Relaxed structures: P4bm Ba2TiSi2O8(110) on Pnma YCuS2(100)

2 cells of Ba2TiSi2O8(110) on 5 of YCuS2(100), with [001] along [02-1]; the film is strained by +1.6% and −3.2% in the plane and +0.4% along its normal. The learned potential PET-MAD placed the film on the substrate, for up to three pairs of terminations. DFT then relaxed up to 6 Å on each side of the interface, with the rest of the substrate held and the rest of the film rigid, and the same atoms of each slab alone.

The interface (24 Ba, 30 Cu, 96 O, 60 S, 24 Si, 12 Ti and 30 Y atoms), relaxed in r2SCAN+rVV10:
276
Lattice="-7.8602 6.2292 0 -3.9301 -12.4583 0 0 0 51.84" pbc="T T F"
S -8.839 -7.745 6.72
S -4.909 -7.745 6.72
S -8.839 -1.516 6.72
S -4.909 -1.516 6.72
S -0.979 -1.516 6.72
Y -10.805 -6.415 7.776
Y -6.875 -6.415 7.776
Y -2.945 -6.415 7.776
Y -6.875 -0.186 7.776
Y -2.945 -0.186 7.776
Cu -4.9 -8.601 8.825
Cu -8.83 -2.372 8.825
Cu -4.9 -2.372 8.825
Cu -0.97 -2.372 8.825
Cu -4.9 3.857 8.825
S -4.913 -10.948 8.928
S -8.843 -4.719 8.928
S -4.913 -4.719 8.928
S -8.843 1.51 8.928
S -4.913 1.51 8.928
S -6.875 -7.816 10.037
S -2.945 -7.816 10.037
S -6.875 -1.587 10.037
S -2.945 -1.587 10.037
S -6.875 4.642 10.037
Cu -10.807 -3.919 10.052
Cu -6.877 -3.919 10.052
Cu -2.947 -3.919 10.052
Cu -6.877 2.311 10.052
Cu -2.947 2.311 10.052
Y -8.842 -6.251 11.261
Y -4.912 -6.251 11.261
Y -8.842 -0.022 11.261
Y -4.912 -0.022 11.261
Y -0.982 -0.022 11.261
S -10.808 -4.738 12.193
S -6.878 -4.738 12.193
S -2.948 -4.738 12.193
S -6.878 1.491 12.193
S -2.948 1.491 12.193
S -8.843 -7.852 13.424
S -4.913 -7.852 13.424
S -8.843 -1.623 13.424
S -4.913 -1.623 13.424
S -0.983 -1.623 13.424
Y -6.878 -9.372 14.365
Y -10.808 -3.143 14.365
Y -6.878 -3.143 14.365
Y -2.948 -3.143 14.365
Y -6.878 3.086 14.365
Cu -8.843 -6.995 15.54
Cu -4.913 -6.995 15.54
Cu -8.843 -0.766 15.54
Cu -4.913 -0.766 15.54
Cu -0.982 -0.766 15.54
S -4.913 -10.888 15.644
S -8.843 -4.659 15.644
S -4.913 -4.659 15.644
S -8.843 1.57 15.644
S -4.913 1.57 15.644
S -6.878 -7.799 16.672
S -2.948 -7.799 16.672
S -6.878 -1.57 16.672
S -2.948 -1.57 16.672
S -6.878 4.659 16.672
Cu -10.808 -5.463 16.776
Cu -6.878 -5.463 16.776
Cu -2.948 -5.463 16.776
Cu -6.878 0.766 16.776
Cu -2.948 0.766 16.776
Y -4.913 -9.316 17.951
Y -8.843 -3.086 17.951
Y -4.913 -3.086 17.951
Y -0.983 -3.086 17.951
Y -4.913 3.143 17.951
S -10.808 -4.606 18.892
S -6.878 -4.606 18.892
S -2.948 -4.606 18.892
S -6.878 1.623 18.892
S -2.948 1.623 18.892
S -8.843 -7.721 20.123
S -4.913 -7.721 20.123
S -8.843 -1.491 20.123
S -4.913 -1.491 20.123
S -0.983 -1.491 20.123
Y -10.797 -6.22 21.011
Y -2.976 0.029 21.002
Y -6.828 -6.199 21.075
Y -2.932 -6.205 21.127
Y -6.921 0.041 21.054
S -4.926 -10.812 22.211
Cu -4.929 -2.429 22.202
Cu -0.85 -2.367 22.2
S -8.821 1.574 22.211
Cu -8.79 -8.521 22.273
Cu -4.853 -8.459 22.319
S -8.878 -4.635 22.261
Cu -8.923 -2.269 22.292
S -4.933 1.599 22.326
S -4.897 -4.757 22.391
Cu -2.871 -3.855 23.15
Cu -6.861 -3.887 23.317
S -6.877 -1.57 23.294
S -2.902 -1.52 23.282
Cu -6.899 -10.079 23.529
S -6.843 -7.754 23.54
S -2.972 -7.724 23.498
Cu -6.982 2.132 23.488
S -6.84 4.602 23.452
Cu -10.819 -3.786 23.558
Y -0.954 0.101 24.269
Y -8.838 -6.072 24.471
Y -4.856 -0.073 24.473
Y -4.719 -6.335 25.181
S -2.946 -4.416 25.344
S -6.916 -4.594 25.477
S -10.846 -4.832 25.601
S -7.136 1.135 25.585
S -2.886 1.325 25.612
O -5.031 -1.697 25.921
Y -7.602 -1.889 25.998
Ti -3.84 -2.587 26.883
O -1.744 -2.538 26.911
Ti -8.928 2.044 26.942
O -9.404 -1.405 27.067
O -4.112 -6.82 27.242
O -4.848 -3.866 27.707
Ba -4.854 2.555 27.76
Si -2.632 -6.793 27.898
Ba -0.584 -0.352 27.878
O -6.93 -2.25 27.994
O -2.048 -5.253 28.126
O -8.886 -7.44 28.34
O -7.575 2.293 28.35
O -7.474 -4.854 28.423
Si -6.373 -3.715 28.383
O -3.629 -1.415 28.397
O -4.557 -10.305 28.543
O -2.563 -7.343 29.503
Ba -9.902 -3.844 29.461
O -6.919 -9.385 29.618
Ba -6.236 -6.844 29.604
Si -3.762 -0.362 29.643
O -4.999 0.648 29.558
Si -5.648 -10.359 29.693
O -2.35 0.513 29.688
Si -9.56 -7.296 29.778
Si -7.708 2.973 29.832
O -10.763 -6.245 29.865
O -5.824 -3.716 29.938
O -1.02 -2.193 29.88
Ba -7.333 -0.51 29.957
O -6.242 3.639 30.127
Ba -3.192 -3.698 30.226
O -8.529 -7.114 31.035
O -3.803 -1.235 31.021
O -7.831 1.847 30.99
O -4.894 -10.284 31.137
Si -2.867 -6.964 31.132
O -4.125 -5.981 31.152
O -7.925 -2.732 31.214
Si -6.659 -3.696 31.349
O -9.413 -0.041 31.837
O -3.121 -8.374 31.887
O -7.059 -5.15 31.933
Ba -0.766 -0.467 31.879
Ba -4.533 2.572 31.85
O -5.412 -3.173 32.248
Ti -4.648 -9.283 32.772
O -5.979 -8.237 32.779
Ti -8.578 -6.169 32.772
O -9.909 -5.122 32.779
O -2.051 -3.568 32.77
Ti -4.648 -1.498 32.777
O -5.981 -0.454 32.77
Ti -8.578 1.617 32.777
O -5.374 -10.942 33.562
O -9.304 -7.828 33.562
O -3.111 -0.524 33.567
O -7.041 2.591 33.567
Ba -4.826 -5.311 33.706
Ba -8.756 -2.197 33.706
Si -2.784 0.911 34.257
O -4.044 1.878 34.292
Si -6.714 4.025 34.257
O -7.974 4.993 34.292
O -3.708 -9.026 34.489
O -7.639 -5.911 34.489
O -4.761 -2.441 34.505
O -8.691 0.674 34.505
Ba -7.37 -8.36 35.804
Si -3.786 -8.079 35.805
O -2.333 -7.262 35.808
O -5.024 -7.084 35.806
Si -1.796 -5.688 35.805
Ba -11.3 -5.245 35.804
Si -7.716 -4.965 35.805
O -3.073 -4.742 35.806
O -6.263 -4.147 35.808
O -8.954 -3.97 35.806
Si -5.726 -2.573 35.805
Ba -2.254 -2.236 35.807
O -7.003 -1.627 35.806
O -2.299 0.552 35.805
Ba -6.184 0.878 35.807
O -6.229 3.667 35.805
O -3.71 -9.028 37.121
O -7.64 -5.913 37.121
O -4.762 -2.44 37.107
O -8.692 0.674 37.107
O -4.044 1.879 37.319
O -7.974 4.994 37.319
Si -2.785 0.911 37.353
Si -6.715 4.026 37.353
Ba -4.824 -5.31 37.905
Ba -8.754 -2.196 37.905
O -5.375 -10.943 38.048
O -9.305 -7.828 38.048
O -3.112 -0.523 38.041
O -7.042 2.591 38.041
Ti -4.648 -9.284 38.838
O -5.981 -8.24 38.831
Ti -8.578 -6.17 38.838
O -9.911 -5.126 38.831
O -2.049 -3.565 38.84
Ti -4.648 -1.497 38.833
O -5.979 -0.451 38.84
Ti -8.578 1.618 38.833
O -5.416 -3.177 39.472
O -9.346 -0.062 39.472
O -3.118 -8.312 39.663
O -7.048 -5.197 39.663
Ba -0.571 -0.463 39.744
Ba -4.501 2.652 39.744
Si -2.788 -6.853 40.289
O -4.059 -5.901 40.254
Si -6.718 -3.738 40.289
O -7.989 -2.786 40.254
O -4.664 -10.189 40.619
O -8.594 -7.075 40.619
O -3.995 -1.335 40.674
O -7.925 1.78 40.674
O -2.42 0.555 41.379
O -6.35 3.67 41.379
Ba -3.385 -3.751 41.521
Ba -7.315 -0.637 41.521
O -2.199 -6.908 41.834
O -6.129 -3.794 41.834
Si -3.783 -0.223 41.802
Si -7.713 2.892 41.802
Si -5.671 -10.43 41.875
O -6.867 -9.362 41.939
Si -9.601 -7.316 41.875
O -10.797 -6.248 41.939
O -1.066 -2.323 41.95
O -4.996 0.791 41.95
Ba -6.201 -6.685 42.266
Ba -10.131 -3.57 42.266
O -4.019 -5.514 43.217
O -7.949 -2.399 43.217
O -5.033 -10.757 43.302
O -8.963 -7.643 43.302
O -3.465 -0.969 43.272
O -7.395 2.145 43.272
Si -2.948 -6.67 43.354
Si -6.878 -3.555 43.354
O -3.403 -8.097 43.801
O -7.333 -4.982 43.801
Ba -0.589 -0.643 43.823
Ba -4.52 2.471 43.823
O -5.557 -2.836 44.158
O -9.487 0.279 44.158
Ti -4.557 -1.495 44.673
Ti -8.487 1.62 44.673
O -1.513 -3.245 45.112
O -5.444 -0.13 45.112

The strained slab of P4bm Ba2TiSi2O8(110) alone (24 Ba, 96 O, 24 Si and 12 Ti atoms), relaxed in r2SCAN+rVV10:
156
Lattice="-7.8602 6.2292 0 -3.9301 -12.4583 0 0 0 32" pbc="T T F"
O -4.052 -0.668 6.466
O -2.274 -3.085 6.855
Ti -3.963 -2.135 7.27
O -9.566 -0.122 7.387
O -5.502 -3.109 7.611
Ti -1.585 -4.532 7.678
Ba -0.786 -0.528 8.137
Ba -4.546 2.483 8.069
O -4.191 -7.347 8.312
O -7.533 -4.915 8.397
Si -2.859 -6.603 8.574
Si -6.795 -3.519 8.562
O -4.644 -10.529 8.726
O -8.7 -7.588 8.672
O -7.831 -2.314 8.712
O -7.883 2.042 8.678
O -2.961 -4.919 8.798
O -3.489 -1.478 8.966
Ba -9.91 -3.756 9.737
Ba -6.284 -6.731 9.759
O -4.93 0.686 9.845
O -10.772 -6.349 9.934
Si -5.566 -10.393 10.022
O -6.839 -9.423 9.966
Si -9.558 -7.389 10
O -10.046 -0.894 10.022
O -6.027 -3.735 10.114
Si -3.715 -0.312 10.08
O -2.283 0.49 10.145
Si -7.764 2.873 10.12
O -1.025 -2.236 10.158
O -6.254 3.495 10.188
Ba -7.268 -0.608 10.406
Ba -3.339 -3.566 10.833
O -4.733 -10.261 11.419
O -8.704 -7.181 11.387
O -7.829 1.845 11.357
O -3.826 -1.106 11.475
Si -2.79 -6.913 11.589
O -4.064 -5.958 11.559
Si -6.704 -3.736 11.626
O -7.986 -2.793 11.671
O -7.066 -5.205 12.24
Ba -0.628 -0.434 12.209
Ba -4.578 2.606 12.193
O -3.11 -8.339 12.286
O -9.368 -0.037 12.388
O -5.426 -3.172 12.498
Ti -4.652 -9.284 13.143
O -5.983 -8.237 13.15
Ti -8.582 -6.169 13.143
O -9.913 -5.123 13.15
O -2.054 -3.568 13.141
Ti -4.652 -1.498 13.148
O -5.984 -0.454 13.141
Ti -8.582 1.617 13.148
O -5.378 -10.943 13.933
O -9.308 -7.828 13.933
O -3.114 -0.524 13.938
O -7.045 2.59 13.938
Ba -4.829 -5.311 14.077
Ba -8.759 -2.197 14.077
Si -2.788 0.91 14.628
Si -6.718 4.025 14.628
O -4.048 1.878 14.663
O -7.978 4.993 14.663
O -3.712 -9.026 14.86
O -7.642 -5.912 14.86
O -4.765 -2.441 14.875
O -8.695 0.674 14.875
Ba -7.374 -8.36 16.175
Si -3.79 -8.079 16.176
O -2.337 -7.262 16.178
O -5.028 -7.085 16.177
Si -1.8 -5.688 16.176
Ba -11.304 -5.245 16.175
Si -7.72 -4.965 16.176
O -3.077 -4.742 16.177
O -6.267 -4.148 16.178
O -8.958 -3.97 16.177
Si -5.73 -2.573 16.176
Ba -2.257 -2.236 16.178
O -7.007 -1.627 16.177
O -2.303 0.552 16.176
Ba -6.187 0.878 16.178
O -6.233 3.667 16.176
O -3.714 -9.028 17.492
O -7.644 -5.914 17.492
O -4.766 -2.44 17.478
O -8.696 0.674 17.478
Si -2.788 0.911 17.724
O -4.048 1.879 17.69
Si -6.719 4.026 17.724
O -7.978 4.994 17.69
Ba -4.828 -5.311 18.276
Ba -8.758 -2.196 18.276
O -5.378 -10.943 18.419
O -9.309 -7.829 18.419
O -3.115 -0.524 18.412
O -7.046 2.591 18.412
Ti -4.652 -9.284 19.209
O -5.984 -8.24 19.202
Ti -8.582 -6.17 19.209
O -9.915 -5.126 19.202
O -2.053 -3.565 19.211
Ti -4.652 -1.497 19.204
O -5.983 -0.451 19.211
Ti -8.582 1.618 19.204
O -5.42 -3.177 19.843
O -9.35 -0.062 19.843
O -3.122 -8.312 20.034
O -7.052 -5.198 20.034
Ba -0.575 -0.463 20.114
Ba -4.505 2.651 20.114
O -4.062 -5.901 20.625
O -7.992 -2.787 20.625
Si -2.792 -6.853 20.66
Si -6.722 -3.738 20.66
O -4.668 -10.19 20.99
O -8.598 -7.075 20.99
O -3.999 -1.335 21.045
O -7.929 1.78 21.045
O -2.424 0.555 21.75
O -6.354 3.67 21.75
Ba -3.388 -3.751 21.892
Ba -7.318 -0.637 21.892
Si -5.675 -10.43 22.246
Si -9.605 -7.316 22.246
O -2.203 -6.909 22.205
O -6.133 -3.794 22.205
Si -3.787 -0.223 22.173
Si -7.717 2.891 22.173
O -6.87 -9.363 22.31
O -10.8 -6.248 22.31
O -1.069 -2.324 22.321
O -5 0.791 22.321
Ba -6.205 -6.685 22.637
Ba -10.135 -3.57 22.637
O -4.023 -5.514 23.588
O -7.953 -2.399 23.588
O -3.469 -0.969 23.643
O -7.399 2.145 23.643
O -5.036 -10.758 23.673
O -8.966 -7.643 23.673
Si -2.951 -6.67 23.725
Si -6.881 -3.556 23.725
O -3.406 -8.097 24.172
O -7.336 -4.983 24.172
Ba -0.593 -0.643 24.194
Ba -4.523 2.471 24.194
O -5.561 -2.836 24.529
O -9.491 0.278 24.529
Ti -4.561 -1.495 25.044
Ti -8.491 1.62 25.044
O -1.517 -3.245 25.483
O -5.447 -0.13 25.483
